Relaxed surfaces of YScB4 (P6/mmm)

Miller indices refer to the conventional cell with roughly a = 3.2 Å, c = 7.4 Å. A slab's termination, or an adsorbate's site, needn't be the most stable one. Unless it was free, the lattice is the bulk crystal's, which may come from another functional.

A (0001) slab (16 B, 4 Sc and 4 Y atoms), relaxed in r2SCAN:
24
Lattice="3.214 0 0 0 5.5668 0 0 0 30.1305" pbc="T T F"
Y 0 0 7.817
B 1.607 0.973 9.613
B 0 1.856 9.635
B 0 3.711 9.635
B 1.607 4.594 9.613
Sc 0 0 11.342
Sc 1.607 2.783 11.352
B 1.607 0.922 13.109
B 0 1.849 13.088
B 0 3.717 13.088
B 1.607 4.644 13.109
Y 0 0 15.065
Y 1.607 2.783 15.065
B 1.607 0.934 17.043
B 0 1.861 17.021
B 0 3.706 17.021
B 1.607 4.633 17.043
Sc 0 0 18.778
Sc 1.607 2.783 18.789
B 1.607 0.927 20.495
B 0 1.81 20.518
B 0 3.756 20.518
B 1.607 4.64 20.495
Y 1.607 2.783 22.313

A (0001) slab (8 B, 2 Sc and 2 Y atoms), relaxed in r2SCAN with the first 6 atoms held:
12
Lattice="3.214 0 0 -1.607 2.7834 0 0 0 28.162" pbc="T T F"
Sc 0 0 11.358
B 1.607 0.928 13.097
B 0 1.856 13.097
Y 0 0 15.065
B 1.607 0.928 17.034
B 0 1.856 17.034
Y 0 0 7.698
B 1.607 0.928 9.605
B 0 1.856 9.605
Sc 0 0 18.835
B 1.607 0.928 20.385
B 0 1.856 20.385

A (10-12) slab (20 B, 5 Sc and 5 Y atoms), relaxed in r2SCAN:
30
Lattice="3.214 0 0 0 9.2723 0 0 0 25.0835" pbc="T T F"
B 1.607 3.811 7.915
Y 0 5.992 7.922
Sc 1.607 1.277 8.089
B 0 8.666 8.058
B 0 3.27 8.381
B 1.607 8.098 8.549
B 0 2.08 9.896
B 1.607 6.893 9.988
Y 1.607 4.284 10.335
Sc 0 8.883 10.382
B 1.607 1.565 10.627
B 0 6.37 10.714
B 1.607 0.452 12.119
B 0 5.268 12.224
Y 0 2.588 12.542
Sc 1.607 7.224 12.542
B 0 9.18 12.859
B 1.607 4.724 12.964
B 0 8.079 14.37
B 1.607 3.611 14.456
Y 1.607 0.891 14.749
Sc 0 5.565 14.701
B 1.607 7.555 15.095
B 0 3.096 15.187
B 1.607 6.35 16.534
B 0 1.906 16.703
Sc 1.607 3.899 16.994
B 0 5.783 17.026
B 1.607 1.365 17.169
Y 0 8.456 17.161

A (10-13) slab (48 B, 12 Sc and 12 Y atoms), relaxed in r2SCAN:
72
Lattice="6.428 0 0 1.607 11.1675 0 0 0 26.3892" pbc="T T F"
Y 6.425 0.42 7.634
B 3.213 2.656 8.199
B 6.429 2.76 8.233
B 1.62 2.057 8.613
B 4.808 2.059 8.614
Sc 1.608 4.511 8.581
Sc 4.82 4.507 8.584
B 1.609 6.99 8.897
B 4.82 6.975 8.904
B 3.217 6.382 9.258
B 6.427 6.374 9.255
Y 3.219 9.097 9.341
Y 6.425 9.091 9.346
B 1.621 0.588 9.728
B 4.805 0.587 9.725
B 1.607 11.069 10.29
B 4.822 11.066 10.328
Sc 3.214 2.439 10.528
Sc 6.427 2.429 10.526
B 3.214 4.944 10.507
B 6.428 4.946 10.516
B 1.603 4.297 11.131
B 4.825 4.305 11.132
Y 1.608 7.025 11.364
Y 4.822 7.031 11.376
B 1.606 9.675 11.514
B 4.822 9.699 11.531
B 3.212 9.013 12.147
B 6.431 9.012 12.141
Sc 1.609 0.366 12.262
Sc 4.821 0.369 12.262
B 1.605 2.909 12.374
B 4.823 2.909 12.376
B 3.212 2.214 12.985
B 6.43 2.215 12.989
Y 3.213 4.922 13.186
Y 6.429 4.926 13.203
B 3.212 7.632 13.4
B 6.43 7.633 13.405
B 1.609 6.939 14.015
B 4.819 6.938 14.014
Sc 1.606 9.481 14.127
Sc 4.821 9.479 14.127
B 3.211 0.835 14.248
B 6.43 0.835 14.242
B 4.82 0.148 14.858
B 1.608 0.173 14.875
Y 1.606 2.823 15.025
Y 4.82 2.816 15.013
B 4.817 5.543 15.257
B 1.611 5.551 15.258
B 3.214 4.901 15.874
B 6.428 4.903 15.882
Sc 3.215 7.418 15.863
Sc 6.428 7.409 15.861
B 3.214 9.946 16.099
B 6.427 9.949 16.061
B 1.593 9.26 16.661
B 4.837 9.261 16.664
Y 6.423 0.75 17.049
Y 3.217 0.756 17.043
B 3.216 3.473 17.134
B 6.425 3.466 17.131
B 1.605 2.858 17.492
B 4.822 2.872 17.485
Sc 1.606 5.337 17.808
Sc 4.822 5.34 17.805
B 1.594 7.79 17.776
B 4.834 7.789 17.775
B 3.213 7.087 18.156
B 6.429 7.191 18.19
Y 3.217 9.428 18.756

A (10-11) slab (40 B, 10 Sc and 10 Y atoms), relaxed in r2SCAN:
60
Lattice="3.214 0 0 0 15.8409 0 0 0 28.3294" pbc="T T F"
Y 0 15.728 7.58
B 0 5.408 8.116
B 1.607 13.805 8.14
B 1.607 5.277 8.52
B 0 13.401 8.788
Sc 0 3.212 8.938
Sc 1.607 11.438 9.004
B 1.607 1.367 9.308
B 0 9.678 9.5
Y 0 7.116 10.016
B 0 1.088 10.12
B 1.607 9.25 10.108
B 1.607 4.721 10.342
Y 1.607 14.84 10.378
B 0 12.682 10.541
B 0 4.429 11.189
B 1.607 12.378 11.395
Sc 1.607 2.464 11.535
Sc 0 10.467 11.685
B 1.607 8.439 11.792
B 0 0.501 11.88
B 0 8.114 12.62
B 1.607 0.201 12.744
Y 1.607 5.967 12.72
B 0 3.8 12.961
Y 0 13.878 12.951
B 1.607 11.73 13.133
B 1.607 3.477 13.827
B 0 11.414 13.996
Sc 0 1.515 14.165
Sc 1.607 9.435 14.165
B 0 7.457 14.333
B 1.607 15.393 14.502
B 1.607 7.141 15.197
Y 0 4.992 15.378
B 0 15.071 15.369
B 1.607 2.829 15.585
Y 1.607 12.904 15.609
B 0 10.756 15.709
B 0 2.529 16.449
B 1.607 10.431 16.537
Sc 0 8.404 16.644
Sc 1.607 0.566 16.795
B 1.607 6.493 16.935
B 0 14.441 17.141
B 0 6.188 17.788
Y 1.607 4.031 17.952
B 1.607 14.149 17.987
B 0 1.942 18.209
B 1.607 9.621 18.221
Y 0 11.754 18.313
B 0 9.192 18.83
B 1.607 1.663 19.021
Sc 1.607 7.432 19.325
Sc 0 15.659 19.392
B 0 5.47 19.541
B 1.607 13.593 19.81
B 1.607 5.066 20.189
B 0 13.462 20.213
Y 0 3.143 20.749

A (11-24) slab (36 B, 9 Sc and 9 Y atoms), relaxed in r2SCAN:
54
Lattice="5.5668 0 0 0 9.8135 0 0 0 25.1645" pbc="T T F"
Y 0 5.772 7.623
Sc 0 0.674 7.78
B 0.798 2.949 7.902
B 4.768 2.949 7.902
B 0.814 8.137 8.07
B 4.752 8.137 8.07
Y 2.783 4.537 8.811
B 1.88 1.999 8.877
B 3.687 1.999 8.877
Sc 2.783 9.408 8.905
B 1.874 7.078 9.008
B 3.693 7.078 9.008
B 0.927 0.946 10.095
B 4.64 0.946 10.095
Y 0 3.553 10.212
B 0.928 6.026 10.19
B 4.639 6.026 10.19
Sc 0 8.41 10.27
Y 2.783 2.438 11.339
Sc 2.783 7.339 11.347
B 1.872 9.713 11.303
B 3.695 9.713 11.303
B 1.876 4.975 11.403
B 3.691 4.975 11.403
B 0.942 8.661 12.529
B 4.625 8.661 12.529
Y 0 1.393 12.582
B 0.942 3.938 12.636
B 4.625 3.938 12.636
Sc 0 6.299 12.582
Y 2.783 0.347 13.826
Sc 2.783 5.26 13.817
B 1.876 7.624 13.761
B 3.691 7.624 13.761
B 1.872 2.886 13.861
B 3.695 2.886 13.861
Sc 0 4.189 14.894
B 0.928 6.573 14.975
B 4.639 6.573 14.975
Y 0 9.046 14.953
B 0.927 1.839 15.07
B 4.64 1.839 15.07
B 1.874 5.521 16.156
B 3.693 5.521 16.156
B 1.88 0.786 16.287
B 3.687 0.786 16.287
Sc 2.783 3.191 16.26
Y 2.783 8.062 16.353
B 0.814 4.462 17.095
B 4.752 4.462 17.095
B 0.798 9.65 17.262
B 4.768 9.65 17.262
Sc 0 2.111 17.384
Y 0 6.827 17.542

A (20-23) slab (72 B, 18 Sc and 18 Y atoms), relaxed in r2SCAN:
108
Lattice="3.214 0 0 0 34.0394 0 0 0 26.3038" pbc="T T F"
Sc 0 3.176 7.875
Y 0 15.279 7.933
B 0 17.839 7.889
B 1.607 1.42 8.008
B 1.607 17.663 8.246
Y 1.607 32.771 8.16
B 1.607 13.346 8.408
B 0 30.631 8.411
B 0 0.884 8.603
Sc 0 28.134 8.873
B 1.607 30.143 8.943
Sc 1.607 10.917 8.968
B 0 12.894 9.012
B 1.607 26.268 9.062
B 0 9.105 9.24
Y 1.607 23.596 9.242
Y 0 6.491 9.47
B 0 21.477 9.512
B 1.607 4.261 9.557
B 0 25.759 9.621
B 1.607 8.602 9.819
B 1.607 16.817 9.925
Sc 0 19.008 9.988
B 1.607 20.983 10.048
B 0 33.904 10.124
Sc 1.607 1.871 10.304
B 0 3.863 10.298
B 0 12.003 10.641
B 1.607 29.136 10.577
Y 1.607 14.265 10.708
B 0 16.428 10.705
Y 0 31.362 10.766
B 1.607 33.464 10.908
B 0 24.733 11.189
Sc 1.607 26.749 11.347
B 1.607 7.621 11.399
B 1.607 11.604 11.449
B 0 28.71 11.363
Sc 0 9.645 11.511
B 1.607 19.944 11.676
B 0 2.916 11.913
Y 0 22.186 11.859
B 1.607 24.301 11.971
Y 1.607 5.093 12.057
B 0 7.209 12.197
B 0 15.556 12.392
Sc 1.607 17.535 12.404
B 0 19.52 12.465
B 1.607 32.554 12.532
Sc 0 0.486 12.624
B 1.607 2.463 12.707
B 0 27.783 12.973
B 1.607 10.725 13.093
Y 0 12.923 13.152
B 1.607 15.121 13.211
Y 1.607 29.943 13.152
B 0 32.102 13.331
B 1.607 23.382 13.597
Sc 0 25.36 13.679
B 0 6.326 13.839
B 1.607 27.331 13.771
Sc 1.607 8.31 13.9
B 0 10.29 13.912
B 0 18.636 14.107
Y 1.607 20.752 14.246
B 1.607 1.545 14.333
Y 0 3.66 14.445
B 0 22.929 14.391
B 1.607 5.902 14.628
Sc 0 16.201 14.793
B 1.607 14.242 14.855
B 1.607 18.225 14.905
B 0 31.175 14.941
Sc 1.607 33.136 14.957
B 0 1.113 15.114
B 1.607 26.421 15.396
Y 0 28.523 15.537
B 0 9.417 15.599
Y 1.607 11.58 15.596
B 0 13.843 15.663
B 1.607 30.749 15.727
B 0 21.983 16.006
Sc 1.607 23.974 16
B 0 25.981 16.18
B 1.607 4.863 16.256
Sc 0 6.838 16.316
B 1.607 9.029 16.379
B 1.607 17.244 16.485
B 0 0.086 16.683
B 1.607 21.585 16.747
B 0 4.369 16.792
Y 0 19.355 16.834
Y 1.607 2.249 17.061
B 0 16.741 17.064
B 1.607 33.617 17.242
B 0 12.952 17.292
Sc 1.607 14.929 17.336
B 1.607 29.742 17.361
Sc 0 31.751 17.431
B 0 24.962 17.701
B 1.607 12.5 17.896
B 0 29.254 17.893
B 1.607 8.183 18.058
Y 1.607 27.115 18.144
B 1.607 24.426 18.296
B 0 8.007 18.415
Y 0 10.567 18.371
Sc 0 22.669 18.429

A (11-23) slab (64 B, 16 Sc and 16 Y atoms), relaxed in r2SCAN:
96
Lattice="9.2723 0 0 -3.3422 10.6202 0 0 0 26.0784" pbc="T T F"
Y 0.242 0.079 7.665
B 6.676 0.035 8.175
B 5.13 3.717 8.204
B 4.652 5.192 8.207
B 3.816 9.107 8.177
Sc 2.808 3.773 8.351
Sc 1.375 9.203 8.363
Y 7.557 2.509 8.763
Y 5.976 7.586 8.758
B 0.928 2.313 8.891
B -1.215 9.257 8.858
B 0.481 3.928 9.008
B -0.666 7.712 8.988
B 5.505 0.762 9.285
B 4.897 2.467 9.272
B 3.747 6.096 9.266
B 3.271 7.833 9.277
Sc 1.239 6.233 9.626
Sc 2.956 0.919 9.677
B 0.402 1.101 10.074
B -0.622 4.674 10.108
B -1.16 6.448 10.105
B -2.367 9.948 10.067
Y 5.994 4.809 10.337
Y 4.316 10.106 10.408
B 3.772 3.135 10.63
B 3.22 4.906 10.631
B 2.139 8.459 10.638
B 1.583 10.218 10.637
Sc 1.323 3.315 11.114
Sc -0.35 8.664 11.111
B 8.592 1.752 11.4
B 8.037 3.493 11.39
B 6.926 7.06 11.383
B 6.386 8.791 11.397
Y 5.929 1.871 11.649
Y 4.261 7.172 11.647
B 3.801 0.232 11.971
B 3.24 1.979 11.971
B 2.123 5.551 11.972
B 1.585 7.293 11.974
Sc -0.386 5.722 12.35
Sc 1.292 0.399 12.363
B 6.929 4.125 12.742
B 6.374 5.9 12.741
B 8.055 0.609 12.756
B 5.284 9.422 12.753
Y 4.254 4.261 13.012
Y 2.593 9.566 13.066
B 2.134 2.598 13.323
B 1.563 4.405 13.325
B 0.473 7.927 13.337
B -0.082 9.701 13.336
Sc -0.375 2.808 13.716
Sc -2.039 8.105 13.729
B 6.949 1.228 14.108
B 6.388 2.974 14.108
B 5.262 6.533 14.104
B 4.724 8.275 14.106
Y 4.26 1.335 14.429
Y 2.586 6.655 14.431
B 1.597 1.454 14.678
B 0.461 5.036 14.681
B -0.079 6.767 14.696
B -1.19 10.334 14.689
Sc 7.196 5.162 14.968
Sc 5.524 10.512 14.964
B 6.417 0.071 15.448
B 5.263 3.609 15.441
B 4.708 5.368 15.441
B 3.627 8.92 15.447
Y 2.531 3.721 15.671
Y 0.853 9.017 15.741
B 0.515 2.106 16.004
B -0.059 3.879 16.011
B -1.265 7.379 15.974
B -1.803 9.153 15.971
Sc 7.233 2.288 16.401
Sc 5.608 7.594 16.453
B 5.292 0.739 16.807
B 4.684 2.444 16.794
B 3.576 5.994 16.801
B 3.1 7.731 16.813
B -1.76 6.115 17.09
B -2.907 9.899 17.07
B -0.011 0.894 17.187
B -1.21 4.57 17.22
Y 2.632 0.698 17.315
Y 0.871 6.241 17.321
Sc 5.472 4.624 17.716
Sc 4.039 10.053 17.727
B 3.514 3.172 17.904
B 3.031 4.72 17.902
B 2.195 8.635 17.872
B 1.717 10.109 17.874
Y 0.675 3.128 18.413
